Relaxed structures from a DFT study of Cr on Ru's site at the basal ⟨a⟩ edge dislocation in Ru (P63/mmc)

They can include metastable forms and reference structures, such as a clean host or a free molecule. Learned potentials proposed many of the starting structures, and made any amorphous part.

The defect in the dipole's cell (CrRu743, net moment 0.4 μB), relaxed in PBEsol with the first 498 atoms held:
744
Lattice="41.8698 0 0 0.0729 25.5336 2.3305 0 0 9.3219" pbc="T T T"
Ru 9.901 5.577 0.554
Ru 4.471 1.298 0.74
Ru 15.733 1.311 0.733
Ru 7.262 1.406 0.698
Ru 10.095 1.443 0.69
Ru 12.938 1.419 0.696
Ru 4.173 5.471 0.749
Ru 16.022 5.474 0.738
Ru 7.103 5.578 0.681
Ru 13.245 5.621 0.669
Ru 24.102 0.865 0.804
Ru 21.319 1.009 0.784
Ru 1.676 1.15 0.764
Ru 18.534 1.159 0.763
Ru 29.698 4.915 0.788
Ru 32.416 4.92 0.789
Ru 26.981 4.971 0.786
Ru 24.264 5.072 0.781
Ru 37.849 5.077 0.781
Ru 21.541 5.201 0.775
Ru 40.57 5.202 0.775
Ru 1.43 5.335 0.768
Ru 18.815 5.339 0.767
Ru 8.628 3.496 1.405
Ru 11.547 3.532 1.365
Ru 0.19 3.17 1.537
Ru 20.036 3.173 1.536
Ru 2.963 3.311 1.514
Ru 17.249 3.324 1.504
Ru 5.788 3.47 1.456
Ru 14.428 3.473 1.461
Ru 31.063 7.032 1.546
Ru 25.691 7.139 1.548
Ru 28.376 7.061 1.546
Ru 33.751 7.065 1.547
Ru 36.436 7.144 1.549
Ru 25.809 11.398 1.529
Ru 23.187 11.537 1.545
Ru 23.345 15.846 1.531
Ru 25.554 2.906 1.566
Ru 22.799 3.031 1.552
Ru 23.013 7.254 1.551
Ru 39.115 7.257 1.551
Ru 20.35 7.39 1.56
Ru 41.782 7.389 1.557
Ru 2.553 7.53 1.575
Ru 17.712 7.539 1.58
Ru 5.15 7.698 1.622
Ru 15.136 7.723 1.636
Ru 20.576 11.691 1.563
Ru 41.578 11.687 1.561
Ru 2.316 11.837 1.58
Ru 17.971 11.848 1.583
Ru 4.92 11.984 1.602
Ru 15.368 11.998 1.605
Ru 7.533 12.089 1.621
Ru 10.146 12.115 1.636
Ru 12.755 12.094 1.623
Ru 20.738 16.004 1.55
Ru 18.112 16.15 1.561
Ru 4.835 16.262 1.568
Ru 7.493 16.35 1.574
Ru 15.468 16.273 1.569
Ru 10.153 16.38 1.577
Ru 12.812 16.356 1.575
Ru 7.663 7.888 1.708
Ru 12.62 7.874 1.74
Ru 10.159 7.818 1.769
Ru 11.422 5.6 2.842
Ru 8.68 5.588 2.918
Ru 8.665 1.425 3.028
Ru 11.523 1.447 3.008
Ru 14.332 1.374 3.049
Ru 5.598 5.536 3.048
Ru 25.491 0.802 3.143
Ru 22.711 0.936 3.125
Ru 19.927 1.083 3.104
Ru 3.072 1.224 3.084
Ru 17.135 1.235 3.081
Ru 5.876 1.366 3.051
Ru 28.34 4.937 3.118
Ru 31.057 4.91 3.119
Ru 25.622 5.018 3.114
Ru 36.492 5.023 3.114
Ru 22.904 5.135 3.109
Ru 39.209 5.138 3.109
Ru 0.062 5.268 3.103
Ru 20.179 5.269 3.102
Ru 2.804 5.402 3.094
Ru 17.424 5.408 3.087
Ru 14.637 5.551 3.055
Ru 28.409 9.181 3.082
Ru 31.069 9.156 3.08
Ru 33.728 9.185 3.083
Ru 25.753 9.265 3.088
Ru 36.386 9.271 3.089
Ru 23.11 9.389 3.096
Ru 39.031 9.393 3.096
Ru 20.483 9.535 3.108
Ru 41.662 9.532 3.106
Ru 2.405 9.682 3.123
Ru 17.877 9.694 3.126
Ru 23.251 13.691 3.074
Ru 20.646 13.848 3.094
Ru 2.259 13.991 3.11
Ru 18.035 14.002 3.112
Ru 4.883 14.128 3.126
Ru 15.413 14.139 3.127
Ru 7.516 14.218 3.138
Ru 12.781 14.225 3.141
Ru 10.149 14.255 3.145
Ru 23.505 17.998 3.076
Ru 20.871 18.149 3.099
Ru 18.208 18.285 3.106
Ru 4.784 18.389 3.108
Ru 15.529 18.399 3.109
Ru 7.47 18.469 3.11
Ru 10.157 18.503 3.111
Ru 12.845 18.476 3.11
Ru 21.185 22.365 3.122
Ru 18.419 22.509 3.104
Ru 4.67 22.621 3.091
Ru 15.664 22.633 3.09
Ru 7.418 22.709 3.08
Ru 10.166 22.745 3.076
Ru 12.916 22.717 3.08
Ru 4.992 9.849 3.151
Ru 15.295 9.866 3.158
Ru 7.577 9.971 3.202
Ru 10.145 9.992 3.228
Ru 12.716 9.982 3.209
Ru 10.095 3.496 3.707
Ru 12.965 3.523 3.729
Ru 4.374 3.387 3.818
Ru 15.847 3.402 3.819
Ru 7.219 3.535 3.766
Ru 6.004 24.78 3.836
Ru 14.339 24.794 3.835
Ru 8.776 24.852 3.818
Ru 11.563 24.857 3.816
Ru 26.929 2.857 3.902
Ru 24.178 2.965 3.89
Ru 21.42 3.101 3.875
Ru 40.679 3.101 3.876
Ru 1.574 3.241 3.858
Ru 18.645 3.248 3.851
Ru 29.719 7.038 3.877
Ru 32.407 7.041 3.877
Ru 27.032 7.095 3.877
Ru 35.094 7.098 3.878
Ru 24.351 7.192 3.88
Ru 37.776 7.198 3.88
Ru 21.679 7.32 3.885
Ru 40.451 7.322 3.884
Ru 1.236 7.458 3.894
Ru 19.028 7.463 3.896
Ru 3.858 7.61 3.922
Ru 16.419 7.627 3.931
Ru 27.124 11.348 3.852
Ru 24.496 11.463 3.868
Ru 21.881 11.614 3.884
Ru 1.012 11.762 3.901
Ru 19.273 11.769 3.903
Ru 3.618 11.914 3.922
Ru 16.671 11.926 3.925
Ru 6.225 12.043 3.942
Ru 14.065 12.057 3.946
Ru 22.046 15.927 3.871
Ru 19.427 16.079 3.886
Ru 3.511 16.205 3.895
Ru 16.792 16.215 3.895
Ru 6.163 16.311 3.901
Ru 14.141 16.321 3.902
Ru 8.823 16.374 3.906
Ru 11.482 16.376 3.906
Ru 22.414 20.2 3.89
Ru 19.677 20.339 3.882
Ru 3.369 20.455 3.876
Ru 16.955 20.466 3.876
Ru 6.086 20.557 3.871
Ru 8.803 20.618 3.868
Ru 11.521 20.618 3.868
Ru 14.239 20.567 3.871
Ru 22.684 24.381 3.895
Ru 19.899 24.53 3.872
Ru 3.228 24.663 3.855
Ru 17.116 24.674 3.852
Ru 6.408 7.809 3.983
Ru 13.884 7.835 4.021
Ru 8.841 12.116 3.961
Ru 11.449 12.112 3.962
Ru 8.9 7.882 4.086
Ru 11.399 7.853 4.086
Ru 10.269 5.571 5.209
Ru 13.051 5.58 5.301
Ru 21.319 1.009 5.445
Ru 1.677 1.151 5.426
Ru 18.533 1.158 5.423
Ru 4.471 1.296 5.399
Ru 15.732 1.314 5.398
Ru 7.263 1.408 5.362
Ru 10.099 1.441 5.35
Ru 12.938 1.415 5.354
Ru 29.699 4.918 5.45
Ru 32.417 4.917 5.449
Ru 26.981 4.971 5.446
Ru 24.264 5.072 5.442
Ru 37.85 5.078 5.442
Ru 21.542 5.2 5.436
Ru 40.57 5.203 5.437
Ru 1.424 5.335 5.429
Ru 18.805 5.34 5.428
Ru 4.2 5.466 5.408
Ru 16.055 5.485 5.403
Ru 6.974 5.611 5.356
Ru 27.08 9.217 5.416
Ru 29.738 9.161 5.411
Ru 32.398 9.161 5.412
Ru 35.058 9.222 5.416
Ru 24.429 9.324 5.422
Ru 37.711 9.328 5.423
Ru 21.794 9.461 5.431
Ru 40.349 9.462 5.431
Ru 1.101 9.605 5.444
Ru 19.177 9.613 5.447
Ru 24.552 13.614 5.393
Ru 21.949 13.77 5.415
Ru 19.341 13.926 5.434
Ru 3.57 14.062 5.449
Ru 22.193 18.076 5.422
Ru 19.542 18.219 5.433
Ru 3.444 18.335 5.437
Ru 16.87 18.346 5.438
Ru 6.126 18.435 5.439
Ru 14.188 18.442 5.44
Ru 8.813 18.493 5.441
Ru 11.502 18.498 5.441
Ru 19.799 22.439 5.442
Ru 3.295 22.563 5.428
Ru 17.041 22.574 5.428
Ru 6.044 22.671 5.416
Ru 8.793 22.734 5.408
Ru 11.54 22.739 5.406
Ru 14.29 22.681 5.415
Ru 24.102 0.865 5.465
Ru 3.703 9.761 5.466
Ru 16.585 9.782 5.469
Ru 6.28 9.925 5.505
Ru 14.003 9.938 5.516
Ru 16.725 14.076 5.45
Ru 6.198 14.183 5.463
Ru 8.833 14.246 5.474
Ru 14.098 14.19 5.466
Ru 11.465 14.251 5.474
Ru 22.573 22.291 5.466
Ru 8.864 9.995 5.552
Ru 11.425 9.997 5.553
Ru 8.654 3.524 6.037
Ru 5.778 3.46 6.131
Ru 11.563 3.492 6.06
Ru 14.411 3.491 6.104
Ru 10.173 24.868 6.145
Ru 25.555 2.905 6.227
Ru 22.8 3.03 6.213
Ru 0.189 3.17 6.199
Ru 20.034 3.174 6.195
Ru 2.968 3.313 6.171
Ru 17.253 3.323 6.17
Ru 31.063 7.032 6.207
Ru 25.691 7.139 6.209
Ru 28.375 7.061 6.207
Ru 33.75 7.065 6.208
Ru 36.436 7.144 6.209
Ru 23.013 7.254 6.212
Ru 39.115 7.258 6.212
Ru 20.35 7.39 6.219
Ru 41.782 7.389 6.219
Ru 2.556 7.528 6.234
Ru 17.717 7.541 6.242
Ru 25.809 11.4 6.19
Ru 23.187 11.538 6.206
Ru 20.576 11.691 6.224
Ru 41.578 11.687 6.222
Ru 2.316 11.837 6.241
Ru 17.971 11.849 6.244
Ru 23.345 15.846 6.192
Ru 20.739 16.005 6.21
Ru 18.112 16.15 6.222
Ru 4.835 16.262 6.229
Ru 7.493 16.349 6.235
Ru 15.468 16.273 6.23
Ru 10.152 16.38 6.238
Ru 12.812 16.356 6.235
Ru 21.04 20.27 6.215
Ru 18.316 20.404 6.209
Ru 4.727 20.509 6.204
Ru 15.597 20.52 6.204
Ru 7.445 20.594 6.2
Ru 10.162 20.626 6.198
Ru 12.879 20.6 6.2
Ru 24.083 24.305 6.236
Ru 21.291 24.456 6.213
Ru 18.507 24.604 6.193
Ru 4.617 24.726 6.174
Ru 15.727 24.736 6.174
Ru 7.388 24.823 6.159
Ru 12.949 24.831 6.153
Ru 5.148 7.696 6.282
Ru 15.139 7.734 6.302
Ru 4.92 11.984 6.263
Ru 15.369 11.998 6.266
Ru 7.533 12.088 6.28
Ru 10.145 12.115 6.297
Ru 12.755 12.094 6.286
Ru 10.139 7.82 6.431
Ru 7.669 7.877 6.381
Ru 12.633 7.89 6.387
Ru 8.727 5.606 7.514
Ru 11.46 5.591 7.553
Ru 3.073 1.223 7.745
Ru 17.135 1.237 7.741
Ru 5.872 1.363 7.715
Ru 8.673 1.441 7.674
Ru 11.529 1.432 7.689
Ru 14.325 1.382 7.705
Ru 5.578 5.539 7.727
Ru 14.614 5.551 7.693
Ru 28.409 9.181 7.743
Ru 31.068 9.156 7.74
Ru 33.728 9.184 7.744
Ru 25.753 9.266 7.749
Ru 23.251 13.691 7.735
Ru 23.509 18.001 7.739
Ru 7.418 22.709 7.742
Ru 10.167 22.744 7.737
Ru 12.915 22.716 7.74
Ru 25.493 0.8 7.807
Ru 22.712 0.935 7.785
Ru 19.926 1.083 7.765
Ru 28.34 4.937 7.779
Ru 31.057 4.91 7.78
Ru 25.622 5.018 7.775
Ru 36.492 5.023 7.775
Ru 22.904 5.135 7.77
Ru 39.209 5.138 7.77
Ru 0.06 5.268 7.764
Ru 20.178 5.269 7.763
Ru 2.807 5.401 7.752
Ru 17.427 5.41 7.752
Ru 36.386 9.271 7.75
Ru 23.109 9.389 7.757
Ru 39.031 9.393 7.757
Ru 20.483 9.535 7.768
Ru 41.662 9.532 7.768
Ru 2.405 9.682 7.783
Ru 17.878 9.694 7.788
Ru 4.992 9.846 7.812
Ru 15.296 9.871 7.82
Ru 20.646 13.849 7.755
Ru 2.259 13.991 7.771
Ru 18.035 14.002 7.772
Ru 4.883 14.127 7.786
Ru 15.413 14.14 7.789
Ru 7.516 14.219 7.8
Ru 12.781 14.225 7.801
Ru 10.149 14.255 7.806
Ru 20.871 18.149 7.758
Ru 18.207 18.285 7.767
Ru 4.785 18.389 7.769
Ru 15.53 18.399 7.77
Ru 7.469 18.47 7.771
Ru 10.158 18.503 7.772
Ru 12.845 18.476 7.771
Ru 21.182 22.366 7.782
Ru 18.419 22.508 7.765
Ru 4.671 22.622 7.751
Ru 15.664 22.633 7.752
Ru 7.572 9.978 7.861
Ru 10.147 9.992 7.889
Ru 12.711 9.979 7.872
Ru 7.233 3.523 8.403
Ru 10.09 3.501 8.373
Ru 12.978 3.547 8.415
Ru 21.419 3.101 8.536
Ru 40.678 3.101 8.538
Ru 1.576 3.241 8.517
Ru 18.647 3.249 8.515
Ru 4.365 3.387 8.488
Ru 15.836 3.402 8.469
Ru 29.719 7.039 8.538
Ru 32.407 7.04 8.538
Ru 27.032 7.094 8.539
Ru 35.094 7.1 8.539
Ru 24.351 7.193 8.541
Ru 37.776 7.197 8.541
Ru 21.679 7.32 8.545
Ru 40.451 7.322 8.545
Ru 27.124 11.346 8.514
Ru 24.496 11.464 8.529
Ru 21.881 11.613 8.545
Ru 22.045 15.927 8.533
Ru 19.428 16.078 8.547
Ru 19.678 20.338 8.543
Ru 3.37 20.455 8.537
Ru 16.956 20.466 8.537
Ru 6.086 20.557 8.532
Ru 8.803 20.615 8.529
Ru 11.521 20.622 8.529
Ru 14.238 20.566 8.532
Ru 19.899 24.531 8.533
Ru 3.229 24.663 8.515
Ru 17.116 24.675 8.513
Ru 6.003 24.781 8.498
Ru 8.778 24.85 8.479
Ru 14.338 24.793 8.495
Ru 11.565 24.858 8.479
Ru 26.929 2.857 8.563
Ru 24.178 2.964 8.551
Ru 1.237 7.458 8.554
Ru 19.03 7.463 8.559
Ru 3.858 7.607 8.583
Ru 16.42 7.631 8.595
Ru 1.012 11.762 8.562
Ru 19.273 11.769 8.564
Ru 3.618 11.912 8.583
Ru 16.671 11.928 8.587
Ru 6.224 12.047 8.604
Ru 8.841 12.112 8.62
Ru 11.449 12.118 8.625
Ru 14.064 12.053 8.607
Ru 3.511 16.204 8.556
Ru 16.792 16.216 8.557
Ru 6.163 16.312 8.562
Ru 14.141 16.32 8.564
Ru 8.823 16.373 8.567
Ru 11.483 16.377 8.567
Ru 22.405 20.2 8.551
Ru 22.684 24.38 8.554
Ru 6.411 7.811 8.66
Ru 13.888 7.837 8.66
Ru 8.905 7.877 8.739
Ru 11.405 7.865 8.753
Ru 27.08 9.218 10.076
Ru 29.738 9.159 10.072
Ru 32.398 9.162 10.073
Ru 35.058 9.221 10.077
Ru 24.429 9.323 10.083
Ru 37.71 9.328 10.084
Ru 21.794 9.461 10.093
Ru 40.349 9.461 10.092
Ru 1.102 9.605 10.105
Ru 19.177 9.613 10.107
Ru 3.701 9.763 10.126
Ru 16.581 9.779 10.133
Ru 24.551 13.611 10.053
Ru 21.949 13.771 10.076
Ru 19.341 13.926 10.095
Ru 3.57 14.063 10.11
Ru 16.725 14.075 10.112
Ru 6.198 14.181 10.124
Ru 8.833 14.248 10.134
Ru 11.465 14.249 10.136
Ru 14.098 14.192 10.126
Ru 22.192 18.076 10.081
Ru 19.542 18.219 10.095
Ru 3.444 18.335 10.098
Ru 16.87 18.346 10.099
Ru 6.126 18.434 10.101
Ru 14.188 18.444 10.101
Ru 8.813 18.495 10.102
Ru 11.502 18.497 10.102
Ru 22.571 22.291 10.124
Ru 19.8 22.439 10.104
Ru 3.295 22.563 10.089
Ru 17.041 22.575 10.089
Ru 6.044 22.671 10.077
Ru 8.793 22.735 10.068
Ru 11.541 22.739 10.069
Ru 14.289 22.68 10.076
Ru 6.283 9.923 10.167
Ru 14.004 9.938 10.177
Ru 8.863 10.001 10.21
Ru 11.424 9.991 10.218
Ru 4.617 24.724 10.837
Ru 15.725 24.739 10.833
Ru 7.392 24.823 10.816
Ru 12.953 24.833 10.817
Ru 10.167 24.869 10.807
Ru 21.041 20.27 10.877
Ru 18.316 20.404 10.87
Ru 4.728 20.509 10.865
Ru 15.597 20.52 10.865
Ru 7.445 20.593 10.861
Ru 10.162 20.626 10.859
Ru 12.88 20.6 10.861
Ru 24.082 24.303 10.898
Ru 21.292 24.456 10.874
Ru 18.506 24.604 10.854
Ru 26.879 0.746 0.822
Ru 29.652 0.678 0.839
Ru 32.44 0.683 0.84
Ru 35.213 0.748 0.821
Ru 37.988 0.867 0.802
Ru 40.766 1.007 0.784
Ru 35.133 4.975 0.786
Ru 31.079 15.546 1.427
Ru 28.513 15.559 1.448
Ru 28.441 11.313 1.517
Ru 31.073 11.283 1.512
Ru 33.706 11.316 1.518
Ru 36.338 11.408 1.531
Ru 38.962 11.54 1.545
Ru 33.653 15.564 1.462
Ru 25.927 15.669 1.499
Ru 36.233 15.682 1.503
Ru 38.818 15.848 1.533
Ru 41.43 15.999 1.55
Ru 28.303 2.821 1.577
Ru 31.051 2.79 1.581
Ru 33.801 2.822 1.576
Ru 36.548 2.909 1.567
Ru 39.299 3.032 1.553
Ru 2.19 16.139 1.561
Ru 28.594 17.65 2.931
Ru 31.089 17.707 2.886
Ru 33.568 17.716 2.945
Ru 28.468 13.445 3.033
Ru 31.079 13.422 3.021
Ru 33.69 13.452 3.037
Ru 26.086 17.808 3.019
Ru 36.087 17.827 3.032
Ru 36.598 0.801 3.143
Ru 39.377 0.936 3.124
Ru 0.286 1.078 3.105
Ru 33.775 4.941 3.117
Ru 25.854 13.541 3.052
Ru 36.301 13.549 3.055
Ru 38.906 13.694 3.076
Ru 41.514 13.844 3.095
Ru 38.668 18.006 3.082
Ru 41.311 18.142 3.098
Ru 2.105 18.274 3.106
Ru 23.964 22.216 3.148
Ru 38.249 22.216 3.147
Ru 41.027 22.362 3.119
Ru 1.917 22.498 3.105
Ru 28.269 0.705 3.165
Ru 31.047 0.665 3.172
Ru 33.828 0.708 3.16
Ru 26.802 22.049 3.213
Ru 35.408 22.045 3.207
Ru 29.649 22.041 3.259
Ru 32.568 21.999 3.29
Ru 29.757 11.287 3.844
Ru 32.389 11.292 3.844
Ru 29.8 15.542 3.764
Ru 27.221 15.602 3.803
Ru 32.365 15.55 3.764
Ru 34.943 15.619 3.81
Ru 24.639 15.758 3.849
Ru 29.679 2.797 3.911
Ru 32.425 2.8 3.909
Ru 35.175 2.86 3.902
Ru 37.922 2.967 3.89
Ru 35.022 11.352 3.854
Ru 37.652 11.471 3.869
Ru 40.271 11.613 3.884
Ru 37.523 15.768 3.851
Ru 40.121 15.925 3.873
Ru 0.873 16.07 3.886
Ru 25.162 20.054 3.914
Ru 37.017 20.063 3.913
Ru 39.799 20.196 3.889
Ru 0.645 20.329 3.881
Ru 25.484 24.225 3.919
Ru 36.741 24.234 3.921
Ru 39.54 24.38 3.893
Ru 0.449 24.523 3.874
Cr 34.273 19.933 3.972
Ru 28.148 19.957 4.012
Ru 28.277 24.122 3.964
Ru 31.117 24.093 3.968
Ru 33.95 24.114 3.96
Ru 30.929 19.954 4.114
Ru 29.826 17.68 5.234
Ru 32.323 17.664 5.227
Ru 27.341 17.703 5.303
Ru 34.809 17.741 5.318
Ru 40.766 1.007 5.445
Ru 35.133 4.976 5.446
Ru 29.773 13.426 5.356
Ru 32.381 13.423 5.355
Ru 27.158 13.481 5.372
Ru 34.997 13.493 5.374
Ru 37.603 13.619 5.396
Ru 40.21 13.769 5.416
Ru 0.951 13.918 5.433
Ru 24.804 17.913 5.388
Ru 37.365 17.92 5.393
Ru 39.984 18.074 5.423
Ru 0.77 18.209 5.434
Ru 0.538 22.431 5.443
Ru 26.879 0.745 5.482
Ru 29.655 0.679 5.501
Ru 32.44 0.681 5.499
Ru 35.215 0.75 5.481
Ru 37.988 0.867 5.464
Ru 33.992 21.969 5.538
Ru 25.37 22.137 5.498
Ru 36.841 22.14 5.499
Ru 39.64 22.288 5.462
Ru 28.25 22.013 5.588
Ru 31.122 22.035 5.607
Ru 31.079 15.547 6.09
Ru 28.507 15.554 6.11
Ru 33.646 15.562 6.11
Ru 28.303 2.821 6.237
Ru 31.052 2.79 6.241
Ru 33.8 2.824 6.238
Ru 36.548 2.909 6.227
Ru 39.3 3.033 6.214
Ru 28.441 11.313 6.177
Ru 31.073 11.281 6.172
Ru 33.705 11.318 6.178
Ru 36.338 11.404 6.191
Ru 38.962 11.542 6.207
Ru 25.928 15.674 6.161
Ru 36.229 15.686 6.163
Ru 38.817 15.85 6.194
Ru 41.429 15.999 6.211
Ru 2.19 16.139 6.221
Ru 35.616 19.991 6.249
Ru 23.795 20.13 6.23
Ru 38.407 20.129 6.228
Ru 41.157 20.263 6.216
Ru 2.009 20.394 6.209
Ru 38.143 24.305 6.236
Ru 40.929 24.452 6.214
Ru 1.84 24.594 6.195
Ru 26.576 19.987 6.262
Ru 29.695 24.087 6.309
Ru 32.55 24.106 6.289
Ru 26.885 24.164 6.269
Ru 35.34 24.161 6.265
Ru 32.516 19.937 6.413
Ru 29.792 19.933 6.481
Ru 33.566 17.64 7.603
Ru 28.605 17.662 7.581
Ru 31.07 17.719 7.552
Ru 28.467 13.443 7.695
Ru 31.077 13.422 7.682
Ru 33.688 13.446 7.696
Ru 25.853 13.541 7.713
Ru 36.302 13.548 7.714
Ru 38.906 13.694 7.737
Ru 26.088 17.817 7.684
Ru 36.074 17.834 7.695
Ru 38.671 18 7.741
Ru 28.265 0.705 7.822
Ru 31.05 0.667 7.833
Ru 33.826 0.708 7.824
Ru 36.6 0.806 7.802
Ru 39.376 0.935 7.785
Ru 0.286 1.079 7.766
Ru 33.775 4.939 7.779
Ru 41.514 13.844 7.756
Ru 41.31 18.143 7.761
Ru 2.105 18.274 7.767
Ru 23.968 22.215 7.814
Ru 38.251 22.219 7.807
Ru 41.027 22.361 7.782
Ru 1.918 22.499 7.766
Ru 32.58 22.04 7.917
Ru 26.786 22.065 7.855
Ru 35.419 22.052 7.862
Ru 29.666 22.007 7.951
Ru 29.799 15.544 8.422
Ru 32.361 15.537 8.431
Ru 29.757 11.288 8.504
Ru 32.388 11.289 8.506
Ru 35.023 11.354 8.515
Ru 37.651 11.469 8.53
Ru 40.271 11.614 8.545
Ru 27.218 15.6 8.464
Ru 34.941 15.606 8.469
Ru 24.641 15.761 8.508
Ru 37.523 15.768 8.511
Ru 40.121 15.926 8.534
Ru 0.873 16.07 8.547
Ru 39.788 20.196 8.55
Ru 0.649 20.33 8.543
Ru 0.45 24.523 8.534
Ru 29.678 2.797 8.571
Ru 32.426 2.798 8.571
Ru 35.174 2.861 8.563
Ru 37.923 2.968 8.551
Ru 27.972 19.917 8.645
Ru 25.193 20.064 8.579
Ru 37.045 20.059 8.569
Ru 28.279 24.119 8.621
Ru 31.118 24.091 8.63
Ru 33.953 24.127 8.618
Ru 25.483 24.228 8.585
Ru 36.742 24.228 8.58
Ru 39.538 24.38 8.555
Ru 34.08 19.953 8.653
Ru 31.294 19.962 8.77
Ru 29.823 17.67 9.889
Ru 32.322 17.671 9.9
Ru 29.774 13.42 10.015
Ru 32.382 13.427 10.02
Ru 27.158 13.485 10.034
Ru 34.996 13.489 10.037
Ru 27.338 17.701 9.981
Ru 34.818 17.709 9.971
Ru 24.804 17.91 10.047
Ru 37.604 13.619 10.056
Ru 40.21 13.769 10.077
Ru 0.951 13.918 10.094
Ru 37.364 17.924 10.054
Ru 39.984 18.073 10.085
Ru 0.77 18.21 10.094
Ru 39.638 22.289 10.124
Ru 0.538 22.431 10.103
Ru 28.239 21.991 10.224
Ru 33.984 22.014 10.238
Ru 25.381 22.137 10.17
Ru 36.839 22.136 10.16
Ru 31.121 22.037 10.272
Ru 26.608 19.989 10.945
Ru 35.592 19.987 10.928
Ru 23.791 20.129 10.888
Ru 38.406 20.13 10.886
Ru 41.156 20.263 10.876
Ru 2.009 20.394 10.87
Ru 26.892 24.157 10.934
Ru 35.339 24.169 10.929
Ru 38.14 24.304 10.896
Ru 40.929 24.453 10.875
Ru 1.839 24.594 10.856
Ru 29.686 24.106 10.953
Ru 32.547 24.092 10.967
Ru 29.743 19.948 11.085
Ru 32.544 19.942 11.129
